Relaxed surfaces of WV3 (R-3m)

Miller indices refer to the conventional cell with roughly a = 8.5 Å, c = 2.6 Å. A slab's termination, or an adsorbate's site, needn't be the most stable one. Unless it was free, the lattice is the bulk crystal's, which may come from another functional.

A (11-20) slab (12 V and 4 W atoms), relaxed in PBEsol with the first 8 atoms held:
16
Lattice="2.6494 0 0 0.8831 4.8825 0 0 0 29.5391" pbc="T T F"
V 0 0 11.598
W 1.766 2.441 11.598
V 0.883 1.221 13.712
V 2.649 3.662 13.712
W 0 0 15.827
V 1.766 2.441 15.827
V 0.883 1.221 17.941
V 2.649 3.662 17.941
W 0 0 7.413
V 1.766 2.441 7.503
V 0.877 1.214 9.473
V 2.656 3.668 9.473
V 0 0 20.069
W 1.766 2.441 20.054
V 0.873 1.165 22.076
V 2.659 3.717 22.076

A (02-21) slab (21 V and 7 W atoms), relaxed in PBEsol:
28
Lattice="5.1921 0 0 -1.6948 4.9077 0 0 0 27.6189" pbc="T T F"
W 2.604 3.654 7.411
V 0.881 1.237 7.472
V 3.454 1.22 7.501
V 0.026 3.663 7.501
W 0.004 0.006 9.523
V 2.6 0.013 9.515
V -0.837 2.461 9.515
V 1.759 2.468 9.51
W 0.905 1.271 11.67
V 3.503 1.265 11.667
V 0.052 3.724 11.667
V 2.652 3.721 11.669
V 0.054 0.076 13.809
V 2.65 0.076 13.809
V -0.794 2.529 13.809
W 1.803 2.529 13.809
V 0.954 1.338 15.95
W 2.7 3.788 15.949
V 3.553 1.335 15.952
V 0.102 3.794 15.952
W 0.104 0.146 18.096
V 2.7 0.139 18.104
V -0.75 2.598 18.104
V 1.846 2.591 18.109
V 3.579 1.396 20.118
V 0.151 3.839 20.118
V 2.724 3.822 20.147
W 1.001 1.405 20.208

A (10-11) slab (36 V and 12 W atoms), relaxed in PBEsol:
48
Lattice="5.1921 0 0 0 8.4567 0 0 0 29.6882" pbc="T T F"
V 0.845 2.08 7.704
V 3.441 2.148 7.704
W 1.651 4.238 8.64
W 4.247 8.447 8.64
V 1.634 0.028 8.697
V 4.23 4.201 8.697
V 2.48 6.338 9.838
V 5.076 6.347 9.838
V 2.556 2.12 9.932
V 5.152 2.109 9.932
W 0.783 4.249 11.109
V 3.375 4.249 11.1
V 0.779 8.436 11.1
W 3.379 8.436 11.109
V 1.614 6.347 12.347
V 4.21 6.338 12.347
V 1.658 2.116 12.365
V 4.254 2.112 12.365
W 2.485 -0.001 13.601
V 2.485 4.231 13.593
W 5.081 4.229 13.601
V 5.081 8.454 13.593
V 0.731 6.341 14.834
V 3.327 6.344 14.834
V 0.748 2.113 14.854
V 3.344 2.116 14.854
W 1.59 0.001 16.087
V 4.187 0.003 16.095
V 1.591 4.226 16.095
W 4.186 4.228 16.087
V 2.461 2.11 17.341
V 5.057 2.119 17.341
V 2.417 6.34 17.323
V 5.013 6.345 17.323
W 0.696 0.02 18.579
V 3.297 0.021 18.588
V 0.701 4.207 18.588
W 3.292 4.208 18.579
V 1.52 6.337 19.756
V 4.116 6.348 19.756
V 1.596 2.118 19.851
V 4.192 2.11 19.851
W 5.021 0.01 21.048
W 2.424 4.218 21.048
V 5.037 4.256 20.991
V 2.441 8.429 20.991
V 0.634 6.309 21.984
V 3.23 6.376 21.984

A (10-10) slab (18 V and 6 W atoms), relaxed in PBEsol with the first 8 atoms held:
24
Lattice="2.6494 0 0 0 8.4567 0 0 0 28.1667" pbc="T T F"
W 1.766 0 12.252
V 1.766 4.228 12.252
V 0.883 2.114 13.473
V 0.883 6.342 13.473
V 0 0 14.694
W 0 4.228 14.694
V 1.766 2.114 15.914
V 1.766 6.342 15.914
W 0.155 0 7.509
V 0.111 4.228 7.525
V 1.788 2.115 8.593
V 1.788 6.342 8.593
V 0.906 0 9.779
W 0.896 4.228 9.82
V 0.012 2.114 11.056
V 0.012 6.343 11.056
W 0.85 0 17.097
V 0.846 4.228 17.133
V 2.59 2.119 18.356
V 2.59 6.338 18.356
V 1.737 0 19.532
W 1.705 4.228 19.598
V 0.637 2.003 20.56
V 0.637 6.454 20.56

A (21-31) slab (21 V and 7 W atoms), relaxed in PBEsol with the first 12 atoms held:
28
Lattice="4.9617 0 0 1.7735 5.7595 0 0 0 27.1809" pbc="T T F"
V 2.66 2.431 11.198
W 3.547 5.311 11.198
V 4.019 0.436 12.155
V 4.905 3.316 12.155
W 1.302 1.321 13.112
V 2.189 4.201 13.112
V 3.547 2.206 14.069
V 4.434 5.086 14.069
V 4.905 0.212 15.026
W 5.792 3.091 15.026
V 2.189 1.097 15.983
V 3.075 3.976 15.983
W 4.445 1.75 7.516
V 5.51 4.674 7.594
V 1.706 2.653 8.314
V 2.609 5.583 8.33
V 3.162 0.658 9.267
W 4.018 3.542 9.266
V 5.379 1.552 10.226
V 6.27 4.422 10.238
V 4.446 1.972 16.968
W 5.33 4.861 16.951
V 1.75 2.857 17.911
V 2.633 5.737 17.916
W 3.183 0.848 18.899
V 4.112 3.692 18.86
V 5.463 1.721 19.57
V 1.419 4.57 19.595

A (13-41) slab (42 V and 14 W atoms), relaxed in PBEsol:
56
Lattice="5.1921 0 0 -1.587 13.07 0 0 0 26.0239" pbc="T T F"
V 0.887 0.331 7.622
V 3.387 0.407 7.658
W 2.665 11.19 8.245
W 3.32 4.527 8.298
V 0.084 11.214 8.297
V 0.777 4.569 8.422
V 1.769 2.271 9.028
V 0.865 8.94 8.988
V 3.444 8.935 9.021
V 4.324 2.307 9.073
W 4.354 6.541 9.692
V 1.772 6.552 9.75
W -1.578 13.061 9.881
V 1.017 13.065 9.877
V 0.014 4.222 10.586
V 2.612 4.221 10.569
V -0.756 10.742 10.625
V 1.843 10.751 10.621
W 0.066 8.432 11.344
V 2.659 8.437 11.326
W 0.898 1.894 11.471
V 3.493 1.887 11.485
V 0.914 6.122 12.16
V 3.505 6.124 12.152
V 0.175 12.649 12.273
V 2.77 12.64 12.277
W 1.803 3.799 13.012
V 4.399 3.799 13.012
W 1.009 10.334 13.012
V 3.605 10.334 13.012
V -0.752 8.029 13.747
V 1.843 8.02 13.751
V 0.1 1.475 13.872
V 2.691 1.477 13.864
V 0.112 5.711 14.538
W 2.707 5.704 14.553
V -0.641 12.231 14.698
W 1.952 12.236 14.68
V 3.592 3.376 15.437
V 0.175 9.917 15.403
V 2.774 9.926 15.399
V 0.993 3.378 15.455
V 1.001 7.604 16.147
W 3.596 7.607 16.143
V 1.833 1.047 16.274
W 4.444 1.057 16.332
V 1.836 5.327 16.996
V 4.473 5.291 16.951
V 1.153 11.729 17.036
V 3.766 11.733 17.003
V 2.828 3.029 17.602
W 0.285 3.072 17.726
V 1.934 9.454 17.727
W -0.647 9.478 17.779
V 0.218 7.191 18.366
V 2.718 7.267 18.401

A (40-41) slab (21 V and 7 W atoms), relaxed in PBEsol:
28
Lattice="6.0264 0 0 0.0928 6.0256 0 0 0 23.7774" pbc="T T F"
W 0.058 0.057 7.488
V 6.025 2.847 7.549
V 2.945 2.9 7.527
V 2.94 5.98 7.549
W 4.545 4.475 8.815
V 1.486 1.464 8.898
V 4.492 1.454 8.853
V 1.523 4.469 8.853
W 3.02 2.974 10.407
V 6.004 2.981 10.377
V 3.073 5.958 10.377
V 6.064 5.971 10.378
W 1.46 1.438 11.889
V 4.473 1.438 11.889
V 1.507 4.451 11.889
V 4.52 4.451 11.889
V 2.976 2.93 13.399
V 5.966 2.944 13.401
V 3.035 5.92 13.401
W 6.019 5.927 13.37
V 1.434 1.412 14.879
V 4.455 1.422 14.925
V 1.49 4.433 14.925
W 4.495 4.426 14.962
V 2.922 0.029 16.228
V 0.074 2.921 16.228
W 2.862 2.818 16.289
V 6.095 6.002 16.251

A (41-50) slab (21 V and 7 W atoms), relaxed in PBEsol with the first 12 atoms held:
28
Lattice="2.6494 0 0 0.8831 12.9178 0 0 0 25.128" pbc="T T F"
V 2.649 1.384 10.566
V 1.766 7.843 10.566
V 1.766 3.691 11.365
W 0.883 10.15 11.365
V 0.883 5.998 12.164
V 2.649 12.456 12.164
W 0.883 1.845 12.964
V 2.649 8.304 12.964
V 2.649 4.152 13.763
V 1.766 10.611 13.763
V 0 0 14.562
W 1.766 6.459 14.562
V 1.735 5.223 7.537
V 0.942 11.542 7.667
W 1.834 0.932 8.203
V 0.927 7.354 8.178
V 0.889 3.217 8.966
V 2.68 9.645 8.975
W 2.634 5.54 9.797
V 1.771 12.003 9.788
V 0.899 8.78 15.321
V 1.761 2.321 15.351
V 0.836 4.638 16.17
W 2.688 11.077 16.181
V 0.83 0.502 16.873
V 2.611 6.969 16.945
V 1.767 9.024 17.519
W 2.545 2.765 17.575

A (24-61) slab (27 V and 9 W atoms), relaxed in PBEsol:
36
Lattice="5.1921 0 0 0.1077 8.5873 0 0 0 24.5539" pbc="T T F"
W 3.286 4.209 7.51
V 0.839 8.572 7.548
V 3.237 0.096 7.593
V 0.739 4.263 7.631
V 1.706 2.122 8.614
W 4.335 6.431 8.552
V 1.75 6.459 8.619
V 4.265 2.162 8.658
V 2.544 0.007 9.823
W 5.14 0.006 9.837
V 2.59 4.312 9.796
V 5.184 4.306 9.819
W 0.873 2.173 11.074
V 3.465 2.167 11.093
V 0.918 6.46 11.06
V 3.515 6.465 11.051
V 1.749 0.043 12.277
V 4.345 0.043 12.277
W 1.803 4.337 12.277
V 4.399 4.337 12.277
V 0.09 2.209 13.503
V 2.687 2.213 13.494
V 0.14 6.507 13.46
W 2.732 6.5 13.479
V 0.953 0.079 14.731
W 3.549 0.08 14.717
V 3.613 4.368 14.735
V 1.015 4.361 14.758
V 1.855 2.215 15.935
V 4.532 6.512 15.896
V 1.899 6.552 15.94
W 4.462 2.243 16.002
V 2.866 4.411 16.923
V 2.767 0.101 17.006
W 0.319 4.465 17.044
V 0.368 8.577 16.96
